Relaxed point defects in Zn2SnGeN4 (I-4)

Each is one defect in a periodic cell, named by the atoms that it adds and removes. Nearby atoms may have rearranged, and its site needn't be the most stable one. Unless it was free, the lattice is the bulk crystal's, which may come from another functional.

N in place of one Sn atom (Ge10N41Sn9Zn20, charge +2, atomic moments summing to 0.7 μB), loosely relaxed in r2SCAN:
80
Lattice="4.6466 0 9.166 -9.2932 4.6466 0 -4.6466 -9.2932 0" pbc="T T T"
Sn -6.95 -6.995 0.024
Sn -7.019 -2.336 0.038
Sn -2.313 -2.261 0.024
Zn -9.325 0.028 0.015
Zn -4.626 -0.019 0.099
N -10.484 -3.591 1.139
N -8.068 -5.737 1.202
N -3.401 -5.661 1.177
N -5.861 -3.561 1.218
N -8.105 -1.057 1.218
N -5.885 1.072 1.232
N -8.078 3.562 1.197
N -5.829 -8.22 1.263
N -1.201 -3.479 1.263
N -3.319 -1.051 1.365
Ge -11.588 -4.649 2.237
Zn -4.618 -6.936 2.291
Ge -6.964 -4.655 2.29
Ge -2.303 -4.617 2.293
Zn -9.305 -2.339 2.283
Zn -4.644 -2.314 2.328
Ge -6.996 -0.002 2.305
Zn -4.669 2.336 2.285
Ge -2.27 0.112 2.424
Zn -9.218 2.363 2.362
N -3.264 -8.033 3.199
N -5.878 -5.758 3.379
N -1.245 -5.745 3.36
N -8.042 -3.552 3.358
N -3.378 -3.53 3.4
N -5.916 -1.101 3.374
N -8.065 1.096 3.405
N -3.44 1.134 3.419
N -5.911 3.562 3.368
N -0.958 -0.817 3.829
Zn -7.079 2.431 4.526
Zn -2.301 -7.01 4.561
Sn -9.263 -4.667 4.569
Sn -4.638 -4.661 4.599
Sn -0.014 -4.668 4.6
Zn -6.979 -2.334 4.589
Sn -4.731 0.04 4.594
Zn -2.286 2.281 4.56
Zn -2.375 -2.365 4.674
N -0.375 -0.256 4.936
N -0.915 0.861 5.54
N 0.663 -0.966 5.556
N -3.549 -5.972 5.773
N -8.156 -5.936 5.775
N -10.369 -3.415 5.775
N -5.749 -3.413 5.8
N -1.132 -3.412 5.815
N -8.196 -1.246 5.811
N -3.591 -1.221 5.775
N -5.842 1.335 5.767
Ge -4.559 -7.123 6.832
Zn 2.308 0.044 6.812
Ge -4.677 2.344 6.847
Zn -6.955 -4.68 6.866
Zn -2.351 -4.697 6.902
Ge -9.282 -2.343 6.878
Ge -4.676 -2.318 6.877
Ge -0.121 -2.271 6.885
Zn -2.43 -0.066 6.933
Zn -7.003 0.043 6.872
N -5.708 -6.022 7.846
N -8.201 -3.444 7.95
N -3.58 -3.428 7.935
N 1.061 -3.297 7.914
N -5.738 -1.185 7.938
N -3.6 1.228 7.92
N -5.765 3.463 7.902
N -1.073 -5.889 7.962
N -1.126 -1.178 8.007
N 1.109 1.138 7.989
Zn -4.648 -4.711 9.097
Zn -0.003 -4.61 9.138
Sn -6.967 -2.309 9.149
Sn -2.329 2.29 9.15
Zn -9.294 -4.644 9.153

N in place of one Sn atom (Ge10N41Sn9Zn20, charge -2, atomic moments summing to 0.8 μB), loosely relaxed in r2SCAN:
80
Lattice="4.6466 0 9.166 -9.2932 4.6466 0 -4.6466 -9.2932 0" pbc="T T T"
Zn -4.663 -4.668 0.048
Zn -9.323 -4.613 0.041
Sn -11.641 -2.319 0.005
Sn -6.955 -2.32 0.007
Zn -9.289 -0.005 0.013
Zn -4.615 -0.011 0
N -5.873 -8.14 1.125
N -8.062 3.512 1.141
N -8.08 -5.688 1.235
N -1.214 -3.581 1.248
N -8.078 -1.101 1.238
N -3.35 -1.063 1.245
N -5.87 1.057 1.21
N -3.432 -5.739 1.263
N -10.585 -3.561 1.269
N -5.871 -3.556 1.251
Zn -4.706 -6.97 2.304
Ge -11.695 -4.72 2.28
Ge -6.981 -4.626 2.322
Ge -2.321 -4.648 2.321
Zn -9.322 -2.335 2.321
Zn -4.605 -2.299 2.298
Ge -6.966 -0.013 2.301
Ge -2.24 0.084 2.266
Zn -9.243 2.313 2.279
Zn -4.661 2.324 2.288
N -3.732 -8.443 3.325
N -0.928 -0.844 3.328
N -3.376 1.128 3.348
N -1.321 -5.814 3.416
N -5.88 -5.699 3.385
N -8.074 -3.547 3.407
N -3.322 -3.473 3.407
N -5.87 -1.099 3.381
N -8.06 1.059 3.379
N -5.928 3.523 3.364
N 0.059 -0.073 4.028
Zn -2.527 -7.127 4.576
Zn -6.906 -6.986 4.608
Sn -9.351 -4.663 4.598
Sn -0.039 -4.67 4.591
Sn -4.609 -4.606 4.588
Zn -6.969 -2.315 4.594
Zn -2.112 -2.167 4.577
Sn -4.592 0.01 4.581
Zn -7.043 2.335 4.623
N -1.153 -8.035 5.787
N -8.222 -5.879 5.793
N -3.56 -5.89 5.793
N -5.737 -3.384 5.804
N -1.081 -3.389 5.809
N -3.496 -1.261 5.778
N -8.204 -1.249 5.799
N -5.718 1.213 5.79
N 1.239 -1.36 5.939
N -1.205 1.327 5.866
Ge -4.718 -6.994 6.832
Zn -2.336 -4.627 6.85
Zn -2.202 -0.011 6.814
Ge -0.036 -6.965 6.862
Zn -6.973 -4.66 6.874
Ge -4.618 -2.312 6.87
Ge 0.083 -2.319 6.883
Zn -6.969 0.012 6.883
Zn 2.236 -0.009 6.853
Ge -4.641 2.304 6.879
N -1.09 -5.841 7.943
N -8.23 -3.405 7.937
N -5.705 -5.811 7.994
N 1.077 -3.504 8.04
N -3.571 -3.419 7.973
N -1.042 -1.257 7.988
N -5.717 -1.237 7.965
N -3.582 1.174 7.954
N 1.045 1.253 7.957
N -5.688 3.413 7.978
Sn -2.376 -6.919 9.125
Sn -2.299 2.284 9.099
Zn -9.291 -4.646 9.152
Sn 2.345 -2.336 9.156

Zn in place of one N atom (Ge10N39Sn10Zn21, charge +1), loosely relaxed in r2SCAN:
80
Lattice="4.6466 0 9.166 -9.2932 4.6466 0 -4.6466 -9.2932 0" pbc="T T T"
Sn -2.273 -2.362 0.014
Sn -11.605 -2.312 0.005
Zn -13.894 -4.634 0.063
Zn -4.788 -0.219 0.554
N -8.043 -5.775 1.122
N -3.405 -5.697 1.21
N -10.495 -3.566 1.202
N -1.183 -3.576 1.238
N -5.868 -3.531 1.158
N -8.081 -1.032 1.23
N -8.04 3.561 1.241
N -5.787 -8.238 1.309
N -3.331 -1.172 1.315
N -5.935 1.128 1.273
Ge -6.969 -4.654 2.192
Zn -4.622 -6.934 2.295
Ge -11.6 -4.627 2.29
Ge -2.309 -4.637 2.302
Zn -4.663 -2.386 2.341
Zn -9.306 -2.298 2.283
Zn 0.014 -2.307 2.309
Ge -2.254 -0.011 2.345
Zn -4.637 2.373 2.26
Ge -7.036 0.041 2.355
N -5.895 -5.698 3.307
N -8.011 -3.52 3.295
N -3.451 1.079 3.292
N -3.363 -8.17 3.379
N -1.238 -5.729 3.394
N -3.383 -3.538 3.387
N -5.907 -1.083 3.353
N -1.207 -1.128 3.425
N -5.88 3.571 3.377
N -8.065 1.149 3.456
Zn -7.071 -6.895 4.41
Sn -9.239 -4.6 4.511
Zn -2.347 -6.932 4.602
Sn -4.684 -4.608 4.558
Sn -0.029 -4.623 4.631
Zn -6.986 -2.3 4.565
Zn -2.321 -2.319 4.609
Sn -4.644 0.003 4.561
Sn -0.013 0.078 4.564
Zn -6.923 2.366 4.592
N -1.295 1.315 5.578
N -8.201 -5.86 5.76
N -3.602 -5.849 5.772
N -10.343 -3.359 5.757
N -5.767 -3.356 5.78
N -8.194 -1.227 5.802
N -3.551 -1.233 5.788
N -5.731 1.265 5.789
N -1.092 -3.354 5.859
N 1.097 -1.047 5.975
Ge -4.842 -6.916 6.743
Zn 2.803 -0.174 6.758
Zn -2.314 0.03 6.801
Ge 0.006 -6.935 6.898
Zn -2.358 -4.671 6.917
Zn -7.022 -4.576 6.852
Ge -4.658 -2.3 6.861
Ge 0.028 -2.324 6.927
Zn -6.949 0.002 6.867
Ge -4.556 2.277 6.85
Zn 0.687 0.457 7.61
N -5.801 -5.776 7.912
N -3.559 -3.373 7.945
N -3.51 1.187 7.943
N -1.129 -5.909 7.976
N -8.234 -3.398 7.975
N 1.101 -3.429 7.968
N -5.72 -1.205 7.955
N -0.975 -1.105 8.006
N -5.58 3.33 8.021
Sn -2.347 -7.206 9.118
Zn -4.626 -4.656 9.133
Sn -2.319 2.357 9.142
Zn -0.031 -4.679 9.159
Sn -2.345 -2.265 9.163
Zn -4.641 0.015 9.158

Zn in place of one N atom (Ge10N39Sn10Zn21, charge +3), relaxed in r2SCAN:
80
Lattice="4.6466 0 9.166 -9.2932 4.6466 0 -4.6466 -9.2932 0" pbc="T T T"
Zn -4.624 -9.274 0.031
Zn -9.262 -4.585 0.035
Sn -2.291 -2.369 0.002
Sn -11.605 -2.304 0.001
Sn -6.992 -2.295 0.043
Zn -9.29 0.002 0.003
Sn -6.987 2.351 0.024
Zn -4.8 -0.192 0.495
N -5.899 -8.214 1.183
N -8.071 -5.756 1.167
N -3.414 -5.7 1.201
N -5.859 -3.566 1.188
N -1.189 -3.571 1.224
N -10.5 -3.541 1.218
N -8.071 -1.033 1.24
N -8.062 3.591 1.238
N -3.354 -1.136 1.269
N -5.911 1.137 1.292
Zn -4.653 -6.941 2.231
Ge -6.956 -4.672 2.24
Ge -11.589 -4.621 2.283
Ge -2.305 -4.644 2.283
Zn -4.657 -2.362 2.319
Zn -9.291 -2.303 2.3
Ge -2.29 0.009 2.311
Zn -9.285 2.327 2.295
Zn -4.628 2.363 2.321
Ge -7.02 0.032 2.362
N -3.385 -8.146 3.337
N -7.999 -3.536 3.322
N -5.88 -5.751 3.353
N -1.241 -5.734 3.379
N -3.363 -3.512 3.355
N -5.892 -1.086 3.362
N -1.227 -1.096 3.385
N -8.065 1.146 3.44
N -3.383 1.097 3.38
N -5.888 3.576 3.392
Zn -6.994 -6.936 4.531
Sn -9.221 -4.627 4.532
Sn -4.661 -4.565 4.511
Sn 0.036 0.03 4.494
Zn -2.317 -6.953 4.564
Sn -0.017 -4.645 4.606
Zn -6.972 -2.306 4.578
Zn -2.313 -2.306 4.59
Sn -4.646 -0.001 4.58
Zn -6.915 2.332 4.581
N -3.526 -5.801 5.748
N -8.156 -5.887 5.792
N -10.354 -3.381 5.754
N -5.741 -3.381 5.792
N -1.091 -3.364 5.812
N -8.196 -1.241 5.799
N -3.539 -1.241 5.79
N -5.73 1.261 5.801
N 1.071 -1.1 5.934
N -1.013 1.232 5.874
Ge -4.783 -6.648 6.75
Zn 2.725 -0.185 6.707
Ge 0.005 -6.952 6.883
Zn -7.021 -4.557 6.859
Zn -2.306 -4.605 6.904
Ge 0.016 -2.382 6.911
Ge -4.642 -2.308 6.875
Zn -6.946 -0.019 6.866
Zn -2.395 -0.019 6.879
Ge -4.582 2.29 6.866
Zn 0.388 0.337 7.38
N -1.14 -5.91 7.946
N -5.764 -5.768 7.996
N 1.093 -3.456 7.962
N -8.231 -3.401 7.97
N -3.541 -3.383 7.957
N -5.707 -1.212 7.955
N -0.998 -1.156 7.997
N -3.525 1.214 7.966
N -5.639 3.366 7.997
Sn -2.428 -7.077 9.076
Zn -0.03 -4.686 9.162

Zn in place of one N atom (Ge10N39Sn10Zn21, charge -1), loosely relaxed in r2SCAN:
80
Lattice="4.6466 0 9.166 -9.2932 4.6466 0 -4.6466 -9.2932 0" pbc="T T T"
Zn -4.64 -9.288 0.023
Sn -7.055 -7.081 0.064
Zn -4.793 -0.287 0.47
N -8.083 -5.652 1.219
N -3.421 -5.703 1.203
N -10.534 -3.563 1.202
N -1.214 -3.567 1.196
N -5.867 -3.524 1.17
N -8.096 -1.094 1.184
N -5.928 1.078 1.236
N -8.06 3.546 1.217
N -5.781 -8.221 1.301
N -3.337 -1.177 1.327
Zn -4.647 2.356 2.233
Zn -4.623 -6.941 2.309
Ge -11.626 -4.647 2.283
Ge -6.983 -4.584 2.253
Ge -2.316 -4.636 2.276
Zn -4.654 -2.388 2.334
Zn -9.325 -2.317 2.279
Zn -0.004 -2.322 2.295
Ge -7.04 -0.025 2.298
Ge -2.25 -0.007 2.329
N -5.898 -5.681 3.312
N -5.91 -1.108 3.345
N -3.447 1.081 3.279
N -5.89 3.542 3.342
N -3.38 -8.192 3.378
N -1.261 -5.74 3.374
N -8.046 -3.487 3.353
N -3.384 -3.546 3.374
N -1.213 -1.123 3.409
N -8.085 1.068 3.367
Zn -7.043 -6.919 4.41
Sn -9.283 -4.627 4.521
Sn -4.632 -0.019 4.538
Zn -6.933 2.267 4.51
Zn -2.352 -6.965 4.597
Sn -4.675 -4.611 4.561
Sn -0.04 -4.637 4.612
Zn -7.007 -2.287 4.586
Zn -2.306 -2.331 4.591
Sn 0.02 0.02 4.609
N -1.271 1.295 5.584
N -8.2 -5.887 5.726
N 1.12 -1.355 5.692
N -3.612 -5.866 5.753
N -10.384 -3.415 5.771
N -5.776 -3.359 5.766
N -3.548 -1.257 5.776
N -8.229 -1.235 5.816
N -5.718 1.216 5.768
N -1.129 -3.405 5.851
Zn 2.598 -0.256 6.749
Ge -4.836 -6.925 6.771
Zn -7.053 -4.581 6.824
Zn -2.286 0.004 6.8
Ge -4.548 2.247 6.822
Ge -0.049 -6.962 6.896
Zn -2.369 -4.704 6.895
Ge -4.668 -2.312 6.852
Ge 0.042 -2.335 6.868
Zn -6.971 0 6.866
Zn 0.88 0.699 7.8
N -5.85 -5.75 7.893
N -3.596 -3.417 7.923
N -5.735 -1.22 7.945
N -3.504 1.152 7.926
N -1.139 -5.907 7.994
N -8.252 -3.405 7.955
N 1.087 -3.436 7.96
N -1 -1.167 7.969
N -5.549 3.309 7.964
Zn -4.672 -4.658 9.135
Sn -2.35 -2.317 9.113
Sn 2.355 -2.308 9.124
Zn -4.655 0.008 9.146
Sn -2.32 2.336 9.124
Zn -0.036 -4.668 9.154
Sn -6.988 -2.32 9.156

Zn in place of one N atom (Ge10N39Sn10Zn21, charge -3), loosely relaxed in r2SCAN:
80
Lattice="4.6466 0 9.166 -9.2932 4.6466 0 -4.6466 -9.2932 0" pbc="T T T"
Zn -9.254 4.635 0.033
Zn -4.776 -0.174 0.343
N -8.061 -5.749 1.159
N -3.409 -5.709 1.212
N -10.528 -3.59 1.204
N -5.872 -3.559 1.182
N -1.226 -3.541 1.177
N -8.126 -1.103 1.207
N -8.024 3.513 1.189
N -5.78 -8.242 1.299
N -5.974 1.055 1.338
N -3.375 -1.179 1.39
Ge -6.987 -4.653 2.213
Zn -4.636 2.307 2.224
Zn -4.622 -6.961 2.306
Ge -11.626 -4.678 2.279
Ge -2.31 -4.617 2.27
Zn -4.686 -2.366 2.315
Zn -9.339 -2.329 2.284
Ge -7.075 -0.032 2.341
Ge -2.267 -0.014 2.335
Zn -9.289 2.331 2.289
N -5.906 -5.715 3.309
N -8.031 -3.526 3.305
N -3.44 1.078 3.315
N -5.888 3.521 3.35
N -3.372 -8.206 3.372
N -1.262 -5.735 3.361
N -3.383 -3.531 3.355
N -5.933 -1.12 3.369
N -1.195 -1.109 3.421
N -8.114 1.084 3.416
Zn -7.046 -6.929 4.444
Sn -9.266 -4.635 4.498
Sn -4.696 -4.581 4.516
Sn -4.647 -0.026 4.545
Zn -2.359 -6.952 4.593
Sn -0.061 -4.64 4.628
Zn -7.022 -2.309 4.57
Zn -2.309 -2.321 4.585
Sn 0.028 0.033 4.639
Zn -6.961 2.297 4.562
N -1.264 1.298 5.61
N -8.21 -5.885 5.737
N -3.61 -5.803 5.688
N -10.318 -3.363 5.711
N -5.796 -3.364 5.758
N -1.14 -3.398 5.838
N -3.563 -1.267 5.779
N 1.123 -1.288 5.795
N -8.188 -1.216 5.798
N -5.717 1.232 5.774
Ge -4.759 -6.909 6.749
Zn -7.052 -4.591 6.831
Zn 2.649 -0.114 6.769
Zn -2.273 -0.013 6.833
Ge -4.562 2.261 6.846
Ge -0.011 -6.927 6.878
Zn -2.376 -4.691 6.885
Ge -4.679 -2.33 6.853
Ge -0.003 -2.33 6.906
Zn -6.964 0.021 6.875
Zn 0.877 0.744 7.814
N -5.84 -5.766 7.866
N -3.656 -3.469 7.927
N -5.734 -1.222 7.948
N -3.517 1.155 7.93
N -1.051 -5.819 7.958
N -8.245 -3.395 7.954
N 1.108 -3.412 7.963
N -1.138 -1.289 7.982
N -5.571 3.348 7.962
Sn -2.321 -7.13 9.094
Zn -4.683 -4.715 9.136
Sn -2.408 -2.376 9.142
Sn 2.316 -2.234 9.143
Sn -2.238 2.266 9.114
Zn 0.009 -4.635 9.158
Sn -6.977 -2.328 9.165
Zn -4.655 0.017 9.153

Zn in place of one N atom (Ge10N39Sn10Zn21, charge +2, atomic moments summing to 0.7 μB), loosely relaxed in r2SCAN:
80
Lattice="4.6466 0 9.166 -9.2932 4.6466 0 -4.6466 -9.2932 0" pbc="T T T"
Zn -13.904 -4.629 0.05
Sn -2.285 -2.369 0.005
Sn -11.604 -2.308 0.002
Sn -6.986 -2.27 0.019
Zn -4.781 -0.18 0.564
N -8.052 -5.758 1.149
N -3.409 -5.699 1.206
N -10.494 -3.555 1.206
N -1.188 -3.573 1.229
N -5.861 -3.542 1.171
N -8.076 -1.028 1.234
N -8.049 3.576 1.238
N -5.83 -8.227 1.26
N -3.338 -1.156 1.291
N -5.93 1.143 1.289
Ge -6.961 -4.653 2.217
Zn -4.636 -6.932 2.269
Ge -11.592 -4.623 2.284
Ge -2.308 -4.64 2.292
Zn -4.66 -2.376 2.335
Zn -9.297 -2.3 2.288
Ge -2.267 -0.004 2.331
Zn -9.281 2.332 2.298
Zn -4.628 2.376 2.294
Ge -7.032 0.04 2.363
N -5.889 -5.717 3.329
N -8.005 -3.522 3.311
N -3.417 1.087 3.333
N -3.372 -8.16 3.356
N -1.239 -5.732 3.382
N -3.375 -3.53 3.375
N -5.9 -1.081 3.358
N -1.217 -1.121 3.404
N -5.883 3.577 3.386
N -8.069 1.15 3.452
Zn -7.028 -6.915 4.471
Sn -9.229 -4.609 4.523
Sn -4.67 -4.595 4.544
Sn 0.008 0.052 4.523
Zn -2.331 -6.942 4.579
Sn -0.024 -4.639 4.618
Zn -6.976 -2.303 4.575
Zn -2.319 -2.315 4.599
Sn -4.647 0.005 4.57
Zn -6.925 2.359 4.59
N -1.195 1.279 5.677
N -8.18 -5.87 5.774
N -3.564 -5.838 5.764
N -10.348 -3.364 5.754
N -5.751 -3.369 5.789
N -1.1 -3.369 5.836
N -8.194 -1.234 5.802
N -3.546 -1.235 5.787
N -5.734 1.268 5.794
N 1.077 -1.076 5.953
Ge -4.802 -6.818 6.743
Zn 2.758 -0.156 6.739
Zn -2.359 0.018 6.824
Ge 0.009 -6.944 6.894
Zn -2.335 -4.651 6.916
Zn -7.009 -4.576 6.857
Ge 0.017 -2.364 6.913
Ge -4.647 -2.303 6.869
Zn -6.944 -0.01 6.864
Ge -4.576 2.293 6.857
Zn 0.503 0.338 7.504
N -5.767 -5.784 7.946
N -1.132 -5.914 7.968
N -8.227 -3.405 7.97
N -3.541 -3.373 7.95
N 1.095 -3.447 7.962
N -5.712 -1.208 7.954
N -0.977 -1.124 7.995
N -3.523 1.208 7.952
N -5.622 3.358 8.008
Sn -2.386 -7.147 9.11
Zn -0.031 -4.684 9.162
Zn -4.614 -4.622 9.162
Zn -4.643 0.011 9.161
Sn -2.327 2.359 9.16

Zn in place of one N atom (Ge10N39Sn10Zn21, charge -2, atomic moments summing to 0.6 μB), loosely relaxed in r2SCAN:
80
Lattice="4.6466 0 9.166 -9.2932 4.6466 0 -4.6466 -9.2932 0" pbc="T T T"
Zn -4.636 -9.288 0.027
Sn -6.972 -7.042 0.022
Zn -4.79 -0.242 0.339
N -8.074 -5.679 1.21
N -3.415 -5.706 1.213
N -10.537 -3.575 1.206
N -1.223 -3.553 1.184
N -5.869 -3.542 1.185
N -8.112 -1.105 1.192
N -8.054 3.536 1.206
N -5.774 -8.22 1.312
N -3.363 -1.169 1.347
N -5.948 1.06 1.27
Zn -4.641 2.329 2.22
Zn -4.62 -6.946 2.322
Ge -11.632 -4.661 2.284
Ge -6.982 -4.61 2.252
Ge -2.313 -4.625 2.275
Zn -4.662 -2.365 2.316
Zn -9.333 -2.326 2.284
Zn -0.005 -2.318 2.292
Ge -7.047 -0.034 2.306
Ge -2.264 -0.003 2.326
N -5.903 -5.697 3.324
N -8.039 -3.499 3.341
N -3.445 1.084 3.299
N -5.89 3.53 3.342
N -3.376 -8.201 3.384
N -1.262 -5.738 3.367
N -3.388 -3.536 3.361
N -5.92 -1.114 3.354
N -1.213 -1.116 3.411
N -8.095 1.069 3.375
Zn -7.04 -6.933 4.439
Sn -9.276 -4.635 4.511
Sn -4.681 -4.596 4.546
Sn -4.64 -0.023 4.54
Zn -6.949 2.273 4.524
Zn -2.353 -6.959 4.597
Sn -0.042 -4.642 4.61
Zn -7.007 -2.295 4.581
Zn -2.309 -2.329 4.586
Sn 0.02 0.02 4.625
N -1.264 1.286 5.61
N -8.204 -5.888 5.732
N -3.611 -5.839 5.722
N -10.348 -3.392 5.744
N 1.112 -1.342 5.728
N -5.788 -3.365 5.766
N -1.134 -3.413 5.832
N -3.562 -1.268 5.773
N -8.202 -1.224 5.803
N -5.719 1.223 5.767
Zn 2.606 -0.206 6.748
Ge -4.798 -6.921 6.769
Zn -7.054 -4.591 6.832
Zn -2.281 -0.019 6.819
Ge -4.553 2.25 6.831
Ge -0.024 -6.942 6.884
Zn -2.371 -4.701 6.884
Ge -4.676 -2.324 6.854
Ge 0.009 -2.341 6.881
Zn -6.967 0.014 6.871
Zn 0.953 0.793 7.84
N -5.854 -5.765 7.889
N -3.635 -3.454 7.926
N -5.737 -1.223 7.948
N -3.511 1.147 7.928
N -1.065 -5.836 7.971
N -8.248 -3.399 7.955
N 1.102 -3.417 7.958
N -1.112 -1.276 7.96
N -5.556 3.326 7.958
Zn -4.688 -4.691 9.142
Sn -2.391 -2.369 9.133
Sn 2.336 -2.264 9.13
Sn -2.297 2.305 9.127
Zn 0.003 -4.636 9.162
Sn -6.986 -2.323 9.163
Zn -4.658 0.01 9.151

Zn in place of one Ge atom (Ge9N40Sn10Zn21, charge -2), relaxed in r2SCAN:
80
Lattice="4.6466 0 9.166 -9.2932 4.6466 0 -4.6466 -9.2932 0" pbc="T T T"
Zn -9.31 -4.654 0
Zn -4.646 -4.644 0
Sn -11.623 -2.336 0.006
Zn -4.629 0.013 0
Zn 0.001 0.002 0.009
N -5.852 -8.212 1.235
N -8.057 -5.716 1.21
N -3.421 -5.718 1.212
N -10.523 -3.553 1.239
N -5.871 -3.563 1.208
N -1.22 -3.574 1.198
N -8.065 -1.077 1.209
N -3.417 -1.096 1.229
N -5.886 1.076 1.205
N -8.084 3.561 1.229
Zn -4.646 -6.969 2.308
Ge -11.631 -4.65 2.295
Ge -6.964 -4.648 2.29
Ge -2.323 -4.636 2.288
Zn -9.289 -2.319 2.292
Zn -4.648 -2.325 2.295
Zn 0 -2.324 2.293
Ge -6.97 0.006 2.286
Ge -2.311 -0.008 2.291
Zn -4.651 2.326 2.264
N -1.223 -5.732 3.344
N -3.421 1.097 3.337
N -3.396 -8.198 3.379
N -5.889 -5.733 3.368
N -8.045 -3.543 3.368
N -3.404 -3.533 3.352
N -5.898 -1.098 3.369
N -1.241 -1.121 3.36
N -8.043 1.099 3.375
N -5.89 3.544 3.363
Zn -2.334 -6.951 4.581
Sn -4.62 -4.664 4.603
Sn -9.293 -4.647 4.579
Sn -0.011 -4.636 4.584
Zn -6.971 -2.323 4.584
Zn -2.325 -2.322 4.578
Sn -4.634 -0.004 4.574
Sn -0.026 0.021 4.602
Zn -6.967 2.329 4.583
Zn -2.31 2.307 4.576
N -3.45 -5.828 5.735
N -1.193 1.189 5.734
N -1.087 -8.038 5.781
N -8.201 -5.898 5.779
N -5.759 -3.397 5.783
N -1.084 -3.376 5.799
N -3.565 -1.264 5.793
N -8.199 -1.237 5.794
N 1.116 -1.244 5.785
N -5.74 1.239 5.79
Zn -4.646 -6.968 6.877
Ge -0.014 -6.958 6.876
Zn -6.97 -4.661 6.889
Zn -2.339 -4.651 6.86
Ge -4.66 -2.337 6.87
Ge 0.017 -2.306 6.872
Zn -6.968 0 6.876
Zn -2.303 0.004 6.851
Zn 2.324 0.019 6.889
Ge -4.629 2.311 6.871
N -5.698 3.41 7.95
N -1.075 -5.856 7.964
N -5.786 -5.771 8.011
N -8.235 -3.408 7.953
N -3.576 -3.414 7.96
N 1.088 -3.418 7.954
N -5.732 -1.231 7.958
N -1.067 -1.229 7.961
N 1.143 1.128 8.013
N -3.568 1.207 7.955
Sn -2.34 -6.998 9.149
Sn -2.308 2.352 9.138
Sn -2.322 -2.321 9.156
Sn 2.333 -2.31 9.163
Zn -4.642 -0.001 9.161

Zn in place of one Ge atom (Ge9N40Sn10Zn21, charge -1, atomic moments summing to 0.8 μB), relaxed in r2SCAN:
80
Lattice="4.6466 0 9.166 -9.2932 4.6466 0 -4.6466 -9.2932 0" pbc="T T T"
Zn -4.642 -9.292 0.008
Zn -9.307 -4.648 0
Zn -4.643 -4.644 0
Sn -11.62 -2.334 0.006
N -5.856 -8.213 1.227
N -8.058 -5.715 1.21
N -3.423 -5.72 1.214
N -10.521 -3.553 1.239
N -5.866 -3.563 1.209
N -1.225 -3.574 1.205
N -8.067 -1.075 1.21
N -3.424 -1.083 1.209
N -5.881 1.081 1.198
N -8.085 3.565 1.23
Zn -4.644 -6.971 2.305
Ge -11.626 -4.649 2.296
Ge -6.961 -4.648 2.291
Ge -2.326 -4.643 2.29
Zn -9.289 -2.32 2.294
Zn -4.65 -2.323 2.293
Ge -6.97 0.007 2.283
Ge -2.315 -0.001 2.29
Zn -9.293 2.321 2.292
Zn -4.652 2.329 2.268
N -3.419 1.098 3.342
N -3.398 -8.198 3.38
N -5.889 -5.743 3.375
N -1.23 -5.736 3.355
N -8.039 -3.544 3.369
N -3.408 -3.537 3.363
N -5.895 -1.098 3.364
N -1.25 -1.121 3.353
N -8.042 1.1 3.371
N -5.889 3.544 3.365
Zn -2.323 -6.964 4.581
Sn -4.634 -4.667 4.609
Sn -9.288 -4.649 4.576
Sn -0.003 -4.636 4.584
Zn -6.967 -2.324 4.582
Zn -2.326 -2.319 4.58
Sn -4.64 -0.002 4.576
Sn -0.024 0.01 4.592
Zn -6.967 2.328 4.582
Zn -2.322 2.307 4.58
N -3.44 -5.842 5.748
N -1.186 1.186 5.74
N -8.195 -5.898 5.785
N -10.378 -3.397 5.783
N -5.757 -3.402 5.791
N -1.088 -3.377 5.794
N -3.566 -1.263 5.791
N -8.194 -1.24 5.791
N 1.113 -1.243 5.785
N -5.744 1.241 5.791
Zn -4.668 -6.977 6.873
Ge -0.005 -6.961 6.873
Zn -6.971 -4.658 6.892
Zn -2.328 -4.642 6.866
Ge -4.658 -2.333 6.874
Ge 0.014 -2.307 6.87
Zn -6.968 -0.001 6.876
Zn -2.325 0.004 6.854
Zn 2.334 0.01 6.877
Ge -4.635 2.313 6.869
N -1.07 -5.855 7.958
N -5.773 -5.781 8.007
N -8.231 -3.412 7.954
N -3.57 -3.414 7.959
N 1.083 -3.418 7.951
N -5.73 -1.229 7.959
N -1.071 -1.218 7.955
N 1.153 1.136 8.005
N -3.572 1.213 7.957
N -5.704 3.416 7.95
Sn -2.317 2.356 9.141
Sn -2.321 -6.975 9.158
Sn -2.323 -2.318 9.16
Sn 2.334 -2.319 9.157
Zn -4.645 -0.001 9.164
Zn -0.001 0.014 9.16
